Relaxed surfaces of GdTa3O9 (P21/m)

Miller indices refer to the conventional cell with roughly a = 5.3 Å, b = 7.5 Å, c = 8.2 Å, beta = 92.4°. A slab's termination, or an adsorbate's site, needn't be the most stable one. Unless it was free, the lattice is the bulk crystal's, which may come from another functional.

A (10-2) slab (8 Gd, 72 O and 24 Ta atoms), relaxed in r2SCAN:
104
Lattice="7.4847 0 0 0 13.1567 0 0 0 29.7952" pbc="T T F"
O 4.277 8.534 8.518
O 6.978 8.534 8.518
O 0.224 5.596 8.903
O 3.547 5.596 8.903
O 1.885 3.499 9.052
Gd 5.628 6.765 9.169
O 0.301 11.321 9.332
O 3.47 11.321 9.332
O 5.628 12.919 9.322
O 5.628 4.132 9.399
O 3.988 1.873 9.633
O 7.267 1.873 9.633
Ta 0.077 3.819 9.647
Ta 3.694 3.819 9.647
O 1.885 8.892 9.891
Ta 0.007 9.552 9.912
Ta 3.764 9.552 9.912
O 1.885 0.195 9.978
Ta 3.82 13.151 9.969
Ta 7.436 13.151 9.969
Gd 1.885 6.609 10.128
O 5.628 9.984 10.512
O 4.108 7.523 10.901
O 7.147 7.523 10.901
O 0.421 4.41 11.354
O 3.35 4.41 11.354
O 4.209 12.806 11.782
O 7.047 12.806 11.782
O 0.3 9.81 12.071
O 3.471 9.81 12.071
O 1.885 7.439 12.415
Gd 5.628 10.799 12.626
Ta 3.802 7.816 12.793
Ta 7.454 7.816 12.793
O 5.628 3.825 12.858
O 0.414 2.222 12.978
O 3.357 2.222 12.978
O 5.628 8.517 13.078
O 1.885 12.91 13.272
Ta 3.78 4.176 13.35
Ta 7.475 4.176 13.35
O 4.132 6.085 13.431
O 7.123 6.085 13.431
Ta 0.078 0.529 13.532
Ta 3.693 0.529 13.532
Gd 1.885 10.506 13.636
O 1.885 4.417 13.714
O 5.628 0.828 13.873
O 4.072 11.634 14.274
O 7.184 11.634 14.274
O 0.486 8.695 14.524
O 3.285 8.695 14.524
O 4.229 3.708 15.21
O 7.027 3.708 15.21
O 0.33 0.769 15.464
O 3.441 0.769 15.464
O 1.885 11.576 15.865
O 5.628 7.986 16.019
Gd 5.628 1.896 16.1
Ta 3.82 11.873 16.206
Ta 7.435 11.873 16.206
O 0.39 6.318 16.302
O 3.381 6.318 16.302
Ta 0.038 8.227 16.384
Ta 3.733 8.227 16.384
O 5.628 12.649 16.465
O 1.885 3.886 16.656
O 4.156 10.18 16.757
O 7.099 10.18 16.757
Ta 0.06 4.586 16.941
Ta 3.711 4.586 16.941
O 1.885 8.578 16.876
Gd 1.885 1.604 17.11
O 5.628 4.965 17.319
O 4.042 2.593 17.664
O 7.214 2.593 17.664
O 0.466 12.754 17.956
O 3.305 12.754 17.956
O 4.164 7.992 18.38
O 7.091 7.992 18.38
O 0.365 4.88 18.834
O 3.406 4.88 18.834
O 1.885 2.422 19.224
Gd 5.628 5.796 19.605
Ta 0.022 2.854 19.823
Ta 3.749 2.854 19.823
O 5.628 3.513 19.844
O 5.628 12.209 19.763
Ta 0.078 12.41 19.768
Ta 3.693 12.41 19.768
Ta 3.819 8.585 20.086
Ta 7.436 8.585 20.086
O 0.247 10.531 20.102
O 3.524 10.531 20.102
O 1.885 8.271 20.334
O 4.042 1.085 20.404
O 7.213 1.085 20.404
O 1.885 12.642 20.416
Gd 1.885 5.64 20.566
O 5.628 8.906 20.681
O 3.966 6.808 20.831
O 7.289 6.808 20.831
O 0.535 3.871 21.218
O 3.236 3.871 21.218

A (102) slab (8 Gd, 72 O and 24 Ta atoms), relaxed in r2SCAN:
104
Lattice="7.4847 0 0 0 13.7111 0 0 0 27.7116" pbc="T T F"
O 4.112 12.964 7.549
O 7.115 12.964 7.549
O 1.871 5.933 7.96
O 4.014 7.662 8.3
O 7.213 7.662 8.3
O 0.221 3.826 8.533
O 3.522 3.826 8.533
O 5.613 5.377 8.592
Ta 0.099 5.781 8.7
Ta 3.643 5.781 8.7
O 5.613 9.889 8.722
O 1.871 9.254 8.844
Gd 1.871 2.269 8.965
Ta 3.798 9.341 9.192
Ta 7.429 9.341 9.192
Ta 3.806 13.05 9.244
Ta 7.421 13.05 9.244
O 1.871 13.606 9.188
Gd 5.613 3.112 9.427
O 4.044 1.342 9.703
O 7.183 1.342 9.703
O 0.407 11.206 9.861
O 3.335 11.206 9.861
O 5.613 12.758 10.069
O 0.355 5.921 10.485
O 3.387 5.921 10.485
O 4.085 8.716 10.91
O 7.142 8.716 10.91
O 1.871 2.005 11.2
O 4.223 3.421 11.4
O 7.004 3.421 11.4
O 0.325 13.325 11.709
O 3.417 13.325 11.709
Ta 0.049 1.531 11.818
Ta 3.693 1.531 11.818
Gd 1.871 11.576 11.778
O 5.613 1.124 12.099
O 5.613 5.699 12.107
Ta 3.764 5.111 12.298
Ta 7.462 5.111 12.298
O 1.871 4.69 12.414
O 1.871 9.272 12.425
Gd 5.613 12.517 12.358
Ta 3.754 8.706 12.818
Ta 7.473 8.706 12.818
O 4.062 10.778 12.912
O 7.165 10.778 12.912
O 0.478 6.924 13.169
O 3.265 6.924 13.169
O 5.613 8.437 13.346
O 0.4 1.722 13.637
O 3.342 1.722 13.637
O 4.142 4.43 14.075
O 7.085 4.43 14.075
O 1.871 11.426 14.367
O 4.22 12.939 14.543
O 7.007 12.939 14.543
O 0.32 9.085 14.8
O 3.423 9.085 14.8
Ta 0.011 11.157 14.894
Ta 3.731 11.157 14.894
O 5.613 1.462 15.298
O 5.613 10.591 15.287
Ta 0.022 1.041 15.414
Ta 3.72 1.041 15.414
Gd 1.871 7.346 15.352
O 1.871 0.453 15.606
O 1.871 5.028 15.613
Ta 3.792 4.621 15.894
Ta 7.435 4.621 15.894
Gd 5.613 8.287 15.933
O 4.067 6.538 16.004
O 7.16 6.538 16.004
O 0.481 2.731 16.312
O 3.262 2.731 16.312
O 5.613 4.147 16.511
O 0.343 11.147 16.802
O 3.4 11.147 16.802
O 4.098 0.231 17.228
O 7.129 0.231 17.228
O 1.871 7.105 17.643
O 4.149 8.657 17.851
O 7.078 8.657 17.851
O 0.302 4.81 18.009
O 3.441 4.81 18.009
Gd 1.871 3.04 18.285
O 5.613 6.257 18.524
Ta 0.064 6.813 18.467
Ta 3.678 6.813 18.467
Ta 0.056 10.522 18.52
Ta 3.687 10.522 18.52
Gd 5.613 3.882 18.746
O 5.613 10.609 18.868
Ta 3.841 0.371 19.012
Ta 7.386 0.371 19.012
O 1.871 9.974 18.99
O 1.871 0.775 19.119
O 3.963 2.326 19.179
O 7.264 2.326 19.179
O 0.272 12.201 19.412
O 3.471 12.201 19.412
O 5.613 0.219 19.753
O 0.37 6.9 20.163
O 3.373 6.9 20.163
